Relaxed structures from a DFT study of SiH3CH3 adsorbed on W(110)

They can include metastable forms and reference structures, such as a clean host or a free molecule. Learned potentials proposed many of the starting structures, and made any amorphous part.

A slab (CH6SiW64), relaxed in rev-vdW-DF2 with the first 32 atoms held:
72
Lattice="10.9878 0 0 -3.6626 10.3594 0 0 0 25" pbc="T T F"
W 0 0 6
W 2.747 0 6
W 5.494 0 6
W 8.241 0 6
W -0.916 2.59 6
W 1.831 2.59 6
W 4.578 2.59 6
W 7.325 2.59 6
W -1.831 5.18 6
W 0.916 5.18 6
W 3.663 5.18 6
W 6.41 5.18 6
W -2.747 7.769 6
W 0 7.769 6
W 2.747 7.769 6
W 5.494 7.769 6
W 0.916 1.295 8.243
W 3.663 1.295 8.243
W 6.41 1.295 8.243
W 9.156 1.295 8.243
W 0 3.885 8.243
W 2.747 3.885 8.243
W 5.494 3.885 8.243
W 8.241 3.885 8.243
W -0.916 6.475 8.243
W 1.831 6.475 8.243
W 4.578 6.475 8.243
W 7.325 6.475 8.243
W -1.831 9.064 8.243
W 0.916 9.064 8.243
W 3.663 9.064 8.243
W 6.41 9.064 8.243
W 2.743 0.013 10.492
W -0.909 2.585 10.496
W 1.838 2.611 10.469
W 4.586 2.587 10.495
W 7.331 2.586 10.492
W -1.828 5.178 10.486
W 0.911 5.186 10.487
W 3.662 5.18 10.497
W 6.415 5.173 10.495
W -0.012 7.778 10.495
W 2.74 7.772 10.487
W 5.476 7.756 10.469
W 8.227 7.769 10.492
W -3.655 10.354 10.475
W 1.834 10.357 10.486
W 4.585 10.355 10.496
W 3.688 1.3 12.641
W 2.75 3.891 12.646
W 7.329 6.449 12.641
W 4.573 6.47 12.646
W 0.922 1.333 12.702
W 6.425 1.295 12.666
W 9.142 1.305 12.675
W -0.011 3.905 12.661
W 5.497 3.883 12.665
W 8.246 3.87 12.666
W -0.913 6.459 12.668
W 1.827 6.478 12.656
W -1.772 9.022 12.726
W 6.376 9.046 12.702
W 0.931 9.067 12.668
W 3.64 9.068 12.661
H 1.166 1.311 14.497
H 6.478 8.825 14.498
H -1.848 9.076 14.574
Si -3.278 10.088 14.586
C -3.442 10.207 16.448
H 10.337 0.472 16.697
H 1.119 0.307 16.883
H 7.401 9.209 16.884

A slab (CH6SiW64), relaxed in rev-vdW-DF2 with the first 32 atoms held:
72
Lattice="10.9878 0 0 -3.6626 10.3594 0 0 0 25" pbc="T T F"
W 0 0 6
W 2.747 0 6
W 5.494 0 6
W 8.241 0 6
W -0.916 2.59 6
W 1.831 2.59 6
W 4.578 2.59 6
W 7.325 2.59 6
W -1.831 5.18 6
W 0.916 5.18 6
W 3.663 5.18 6
W 6.41 5.18 6
W -2.747 7.769 6
W 0 7.769 6
W 2.747 7.769 6
W 5.494 7.769 6
W 0.916 1.295 8.243
W 3.663 1.295 8.243
W 6.41 1.295 8.243
W 9.156 1.295 8.243
W 0 3.885 8.243
W 2.747 3.885 8.243
W 5.494 3.885 8.243
W 8.241 3.885 8.243
W -0.916 6.475 8.243
W 1.831 6.475 8.243
W 4.578 6.475 8.243
W 7.325 6.475 8.243
W -1.831 9.064 8.243
W 0.916 9.064 8.243
W 3.663 9.064 8.243
W 6.41 9.064 8.243
W 2.739 0.006 10.475
W 5.487 0.005 10.496
W 8.238 0.002 10.485
W -0.903 2.581 10.495
W 1.845 2.59 10.492
W 4.596 2.603 10.469
W 7.332 2.587 10.487
W -1.827 5.174 10.487
W 0.913 5.181 10.485
W 3.657 5.186 10.495
W 6.41 5.179 10.497
W 8.234 7.748 10.469
W -0.007 7.774 10.496
W 2.741 7.773 10.492
W 5.486 7.772 10.495
W -3.658 10.346 10.492
W 2.743 3.91 12.64
W 5.499 3.89 12.646
W 7.322 6.468 12.646
W 6.384 9.06 12.64
W 0.856 1.337 12.727
W 3.696 1.313 12.702
W 6.432 1.291 12.661
W 9.141 1.292 12.668
W -0.003 3.901 12.668
W 8.245 3.881 12.656
W -0.905 6.455 12.661
W 1.826 6.489 12.666
W 4.575 6.477 12.665
W -1.837 9.027 12.702
W 0.931 9.054 12.674
W 3.647 9.065 12.666
H 3.603 1.525 14.499
H -2.065 9.044 14.5
Si 2.358 0.275 14.587
H 0.927 1.287 14.574
C 2.52 0.162 16.448
H -0.269 9.905 16.704
H 2.656 1.163 16.881
H -2.04 10.059 16.883

A slab (CH6SiW64), relaxed in rev-vdW-DF2 with the first 32 atoms held:
72
Lattice="10.9878 0 0 -3.6626 10.3594 0 0 0 25" pbc="T T F"
W 0 0 6
W 2.747 0 6
W 5.494 0 6
W 8.241 0 6
W -0.916 2.59 6
W 1.831 2.59 6
W 4.578 2.59 6
W 7.325 2.59 6
W -1.831 5.18 6
W 0.916 5.18 6
W 3.663 5.18 6
W 6.41 5.18 6
W -2.747 7.769 6
W 0 7.769 6
W 2.747 7.769 6
W 5.494 7.769 6
W 0.916 1.295 8.243
W 3.663 1.295 8.243
W 6.41 1.295 8.243
W 9.156 1.295 8.243
W 0 3.885 8.243
W 2.747 3.885 8.243
W 5.494 3.885 8.243
W 8.241 3.885 8.243
W -0.916 6.475 8.243
W 1.831 6.475 8.243
W 4.578 6.475 8.243
W 7.325 6.475 8.243
W -1.831 9.064 8.243
W 0.916 9.064 8.243
W 3.663 9.064 8.243
W 6.41 9.064 8.243
W 2.747 0 10.496
W 10.984 0.004 10.488
W 1.826 2.592 10.488
W 4.565 2.577 10.469
W 7.317 2.597 10.502
W 10.064 2.596 10.488
W 0.917 5.179 10.485
W 3.669 5.175 10.497
W 6.412 5.178 10.472
W 9.147 5.185 10.502
W -2.74 7.786 10.47
W 0.005 7.765 10.493
W 2.75 7.767 10.489
W 5.5 7.764 10.497
W 1.837 10.356 10.493
W 4.579 10.358 10.485
W 3.66 1.294 12.645
W 6.412 1.27 12.648
W -0.892 6.48 12.648
W -1.832 9.067 12.645
W 0.91 1.298 12.655
W 9.156 1.277 12.652
W 0.016 3.89 12.652
W 2.732 3.889 12.658
W 5.473 3.876 12.711
W 8.278 3.858 12.697
W 1.835 6.476 12.666
W 4.551 6.494 12.662
W 7.326 6.497 12.711
W 0.919 9.062 12.662
W 3.662 9.06 12.666
W 6.4 9.076 12.658
H 5.487 3.709 14.524
H 7.487 6.538 14.524
Si 6.601 5.043 14.733
H 8.758 3.514 14.883
C 8.013 4.042 15.54
H 5.814 5.6 15.882
H 7.574 3.243 16.157
H 8.622 4.719 16.159
